Relaxed structures from a DFT study of C at the coincidence interface of Cu(111) with Al-terminated α-Al2O3(0001)

They can include metastable forms and reference structures, such as a clean host or a free molecule. Learned potentials proposed many of the starting structures, and made any amorphous part.

A slab (Al32Cu95O48), relaxed in r2SCAN with the first 29 atoms held:
175
Lattice="8.8491 2.1896 0 -6.3208 6.5688 0 0 0 36.88" pbc="T T F"
O 0.33 1.472 13.375
O -2.054 2.278 13.415
O 4.767 2.576 13.393
O 2.378 3.343 13.393
O -0.175 3.919 13.4
O -2.837 4.761 13.4
O 4.237 5.027 13.393
O -5.208 5.547 13.375
O 1.584 5.838 13.415
O -0.777 6.645 13.4
O -3.318 7.209 13.415
O 1.09 8.306 13.375
Al 1.89 1.812 13.943
Al 6.336 2.918 13.943
Al -1.263 5.108 13.944
Al 3.155 6.215 13.943
Cu -2.489 2.88 16.008
Cu 0.013 2.957 16.011
Cu -3.764 5.079 16.011
Cu 1.28 5.161 16.008
Cu -2.579 7.284 16.008
Cu -0.038 7.289 16.011
Cu 1.235 0.764 16.216
Cu 2.517 2.939 16.158
Cu 5.047 2.898 16.158
Cu 7.571 2.875 16.216
Cu 3.818 5.109 16.158
Cu 2.575 7.307 16.216
Cu -1.263 5.108 16.338
Al -3.159 3.283 6.5
Al 1.266 4.379 6.5
Al -6.319 6.568 6.5
Al -1.895 7.663 6.5
O -1.109 1.205 6.766
O 3.316 2.299 6.766
O 0.777 2.815 6.766
O -1.56 3.643 6.767
O 5.201 3.909 6.766
O -4.268 4.489 6.766
O 2.864 4.737 6.766
O 0.155 5.583 6.767
O -2.383 6.099 6.767
O -4.721 6.927 6.766
O 2.041 7.194 6.766
O -0.297 8.021 6.766
Al 1.898 1.824 7.718
Al 6.322 2.919 7.718
Al -1.263 5.108 7.72
Al 3.162 6.203 7.718
Al -0.631 2.554 7.954
Al 3.794 3.649 7.954
Al -3.791 5.838 7.954
Al 0.633 6.933 7.954
O 2.886 0.793 8.974
O 0.511 1.485 8.972
O 7.309 1.888 8.972
O 4.935 2.58 8.975
O 2.298 3.195 8.975
O -0.276 4.077 8.976
O 6.721 4.29 8.974
O -2.649 4.77 8.976
O 4.149 5.171 8.975
O 1.775 5.863 8.974
O -0.863 6.478 8.976
O 3.561 7.573 8.972
Al -3.159 3.284 9.879
Al 1.265 4.378 9.879
Al -6.319 6.568 9.873
Al -1.894 7.663 9.879
Al 1.899 1.825 10.303
Al 6.32 2.919 10.303
Al -1.263 5.108 10.305
Al 3.162 6.201 10.303
O -0.982 1.035 11.194
O 3.445 2.126 11.203
O 0.86 3.013 11.196
O -1.775 3.619 11.204
O 5.287 4.108 11.203
O -4.139 4.317 11.196
O 2.65 4.712 11.203
O 0.284 5.409 11.204
O -2.297 6.297 11.204
O -4.931 6.902 11.194
O 2.124 7.388 11.194
O -0.51 7.995 11.196
Al -0.633 2.554 12.204
Al 3.794 3.649 12.213
Al -3.79 5.84 12.204
Al 0.634 6.931 12.204
Al -6.319 6.568 12.437
Al 4.432 1.099 12.451
Al 1.267 4.37 12.451
Al 5.683 5.476 12.451
Cu -1.25 2.21 18.143
Cu -3.776 6.537 18.14
Cu 1.235 6.561 18.144
Cu 1.247 2.202 18.185
Cu 3.777 2.177 18.158
Cu 6.315 2.16 18.183
Cu -2.558 4.335 18.184
Cu 0.047 4.367 18.185
Cu 2.532 4.391 18.159
Cu 5.07 4.361 18.159
Cu -1.28 6.606 18.187
Cu 3.815 6.569 18.185
Cu 2.529 8.754 18.235
Cu 2.519 1.437 20.211
Cu -0.005 1.456 20.248
Cu 5.047 1.457 20.241
Cu -1.262 3.64 20.224
Cu 1.274 3.638 20.242
Cu 3.79 3.635 20.221
Cu 6.329 3.634 20.213
Cu -5.052 5.821 20.245
Cu -2.531 5.818 20.22
Cu -0.009 5.827 20.228
Cu 2.521 5.834 20.217
Cu 5.047 5.812 20.242
Cu 1.255 8.01 20.245
Cu 1.255 0.711 22.299
Cu -2.532 2.897 22.286
Cu -0.008 2.91 22.299
Cu 2.523 2.898 22.288
Cu 5.053 2.906 22.291
Cu 7.576 2.902 22.307
Cu -3.797 5.087 22.296
Cu -1.275 5.09 22.301
Cu 1.255 5.098 22.293
Cu 3.779 5.09 22.293
Cu -2.542 7.275 22.28
Cu -0.012 7.28 22.3
Cu 2.518 7.282 22.305
Cu 3.781 2.163 24.337
Cu 5.045 4.359 24.349
Cu -1.27 2.171 24.366
Cu 1.249 2.171 24.353
Cu 6.308 2.164 24.366
Cu -2.542 4.348 24.359
Cu -0.013 4.366 24.366
Cu 2.511 4.359 24.354
Cu -3.81 6.542 24.357
Cu -1.285 6.548 24.356
Cu 3.779 6.548 24.358
Cu 1.247 6.554 24.376
Cu 2.515 8.739 24.38
Cu -0.009 1.438 26.445
Cu 2.51 1.426 26.396
Cu 5.035 1.428 26.412
Cu -1.278 3.626 26.427
Cu 1.246 3.625 26.412
Cu 3.774 3.614 26.394
Cu 6.311 3.624 26.403
Cu -5.072 5.8 26.437
Cu -2.551 5.796 26.408
Cu -0.028 5.819 26.43
Cu 2.509 5.815 26.42
Cu 5.038 5.805 26.419
Cu 1.251 8.006 26.455
Cu 2.463 2.859 28.43
Cu 5.084 2.866 28.431
Cu 3.767 5.112 28.442
Cu -2.516 7.238 28.437
Cu 1.213 0.686 28.481
Cu -2.519 2.894 28.474
Cu -0.02 2.906 28.497
Cu 7.569 2.902 28.502
Cu -3.804 5.046 28.509
Cu -1.285 5.074 28.49
Cu 1.217 5.097 28.475
Cu -0.01 7.266 28.493
Cu 2.507 7.27 28.525
Cu 2.546 4.292 30.337
Cu 4.983 4.295 30.337
Cu -3.771 6.623 30.339
Cu 3.755 2.166 30.36

A slab (Al32CCu95O48), relaxed in r2SCAN with the first 29 atoms held:
176
Lattice="8.8491 2.1896 0 -6.3208 6.5688 0 0 0 36.88" pbc="T T F"
O 0.33 1.472 13.375
O -2.054 2.278 13.415
O 4.767 2.576 13.393
O 2.378 3.343 13.393
O -0.175 3.919 13.4
O -2.837 4.761 13.4
O 4.237 5.027 13.393
O -5.208 5.547 13.375
O 1.584 5.838 13.415
O -0.777 6.645 13.4
O -3.318 7.209 13.415
O 1.09 8.306 13.375
Al 1.89 1.812 13.943
Al 6.336 2.918 13.943
Al -1.263 5.108 13.944
Al 3.155 6.215 13.943
Cu -2.489 2.88 16.008
Cu 0.013 2.957 16.011
Cu -3.764 5.079 16.011
Cu 1.28 5.161 16.008
Cu -2.579 7.284 16.008
Cu -0.038 7.289 16.011
Cu 1.235 0.764 16.216
Cu 2.517 2.939 16.158
Cu 5.047 2.898 16.158
Cu 7.571 2.875 16.216
Cu 3.818 5.109 16.158
Cu 2.575 7.307 16.216
Cu -1.263 5.108 16.338
Al -3.159 3.283 6.5
Al 1.266 4.379 6.5
Al -6.319 6.568 6.5
Al -1.895 7.663 6.5
O -1.109 1.205 6.765
O 3.316 2.299 6.766
O 0.777 2.815 6.766
O -1.56 3.643 6.767
O 5.201 3.909 6.766
O -4.268 4.488 6.766
O 2.864 4.737 6.766
O 0.155 5.583 6.767
O -2.383 6.099 6.767
O -4.721 6.927 6.765
O 2.041 7.194 6.765
O -0.297 8.021 6.766
Al 1.898 1.824 7.717
Al 6.322 2.919 7.717
Al -1.263 5.108 7.719
Al 3.162 6.203 7.717
Al -0.631 2.554 7.954
Al 3.794 3.649 7.954
Al -3.791 5.838 7.954
Al 0.633 6.933 7.954
O 2.886 0.793 8.973
O 0.511 1.485 8.971
O 7.309 1.888 8.971
O 4.935 2.58 8.974
O 2.298 3.195 8.974
O -0.276 4.077 8.975
O 6.721 4.29 8.973
O -2.649 4.77 8.975
O 4.149 5.171 8.974
O 1.775 5.863 8.973
O -0.863 6.478 8.975
O 3.561 7.573 8.971
Al -3.159 3.284 9.878
Al 1.265 4.378 9.878
Al -6.319 6.568 9.872
Al -1.894 7.663 9.878
Al 1.899 1.825 10.303
Al 6.321 2.919 10.303
Al -1.263 5.108 10.305
Al 3.162 6.201 10.303
O -0.982 1.035 11.193
O 3.445 2.126 11.203
O 0.86 3.013 11.195
O -1.775 3.618 11.204
O 5.287 4.108 11.203
O -4.139 4.317 11.195
O 2.65 4.712 11.203
O 0.284 5.409 11.204
O -2.297 6.297 11.204
O -4.931 6.902 11.193
O 2.124 7.388 11.193
O -0.51 7.995 11.195
Al -0.633 2.554 12.204
Al 3.794 3.648 12.213
Al -3.79 5.84 12.204
Al 0.634 6.931 12.204
Al -6.319 6.568 12.437
Al 4.433 1.099 12.451
Al 1.266 4.37 12.451
Al 5.683 5.477 12.451
Cu -1.249 2.21 18.145
Cu -3.775 6.54 18.143
Cu 1.237 6.564 18.141
Cu 1.25 2.201 18.184
Cu 3.778 2.178 18.158
Cu 6.316 2.161 18.188
Cu -2.556 4.337 18.18
Cu 0.05 4.368 18.182
Cu 2.535 4.393 18.157
Cu 5.074 4.363 18.159
Cu -1.28 6.609 18.186
Cu 3.818 6.572 18.182
Cu 2.527 8.754 18.237
Cu 2.521 1.439 20.22
Cu 5.045 1.459 20.248
Cu -1.257 3.646 20.22
Cu 1.28 3.639 20.235
Cu 3.795 3.638 20.217
Cu 6.332 3.636 20.219
Cu -5.048 5.824 20.247
Cu -2.528 5.819 20.219
Cu -0.007 5.833 20.219
Cu 2.525 5.842 20.209
Cu 5.056 5.819 20.238
Cu -0.002 1.456 20.251
Cu 1.256 8.012 20.25
Cu 1.259 0.709 22.316
Cu -2.517 2.907 22.282
Cu 0.005 2.915 22.291
Cu 2.53 2.9 22.284
Cu 5.057 2.908 22.296
Cu 7.585 2.903 22.315
Cu -3.791 5.096 22.302
Cu -1.264 5.103 22.294
Cu 1.264 5.111 22.271
Cu 3.79 5.102 22.274
Cu -2.543 7.269 22.291
Cu -0.016 7.285 22.305
Cu 2.523 7.291 22.307
Cu 3.783 2.145 24.333
Cu -2.518 4.375 24.346
Cu 0.008 4.381 24.338
Cu 2.528 4.367 24.312
Cu 5.063 4.368 24.323
Cu -1.252 2.176 24.356
Cu 1.261 2.165 24.356
Cu 6.314 2.166 24.382
Cu -3.812 6.534 24.409
Cu -1.293 6.554 24.387
Cu 1.24 6.568 24.359
Cu 3.785 6.564 24.354
Cu 2.52 8.733 24.418
Cu 3.802 3.598 26.321
Cu 5.082 5.842 26.348
Cu 2.516 1.422 26.435
Cu 1.271 3.639 26.369
Cu 6.333 3.63 26.393
Cu -1.241 3.659 26.381
Cu -0.029 5.844 26.422
Cu 2.491 5.835 26.356
Cu 0.006 1.435 26.451
Cu 5.04 1.442 26.452
Cu -5.076 5.798 26.55
Cu -2.573 5.821 26.511
Cu 1.267 7.999 26.514
Cu 3.791 5.07 28.206
Cu -2.442 2.914 28.381
Cu -0.026 2.928 28.442
Cu 2.527 2.933 28.379
Cu 1.164 5.103 28.433
Cu 5.138 2.932 28.48
Cu 7.616 2.905 28.531
Cu -1.293 5.122 28.488
Cu -0.019 7.304 28.531
Cu 1.267 0.752 28.578
Cu -2.529 7.31 28.573
Cu -3.799 5.064 28.739
Cu 2.515 7.248 28.737
C 3.784 6.226 29.814
Cu 2.59 4.794 30.35
Cu 5.019 4.81 30.283
Cu 3.765 2.596 30.389
Cu 1.323 2.691 30.383
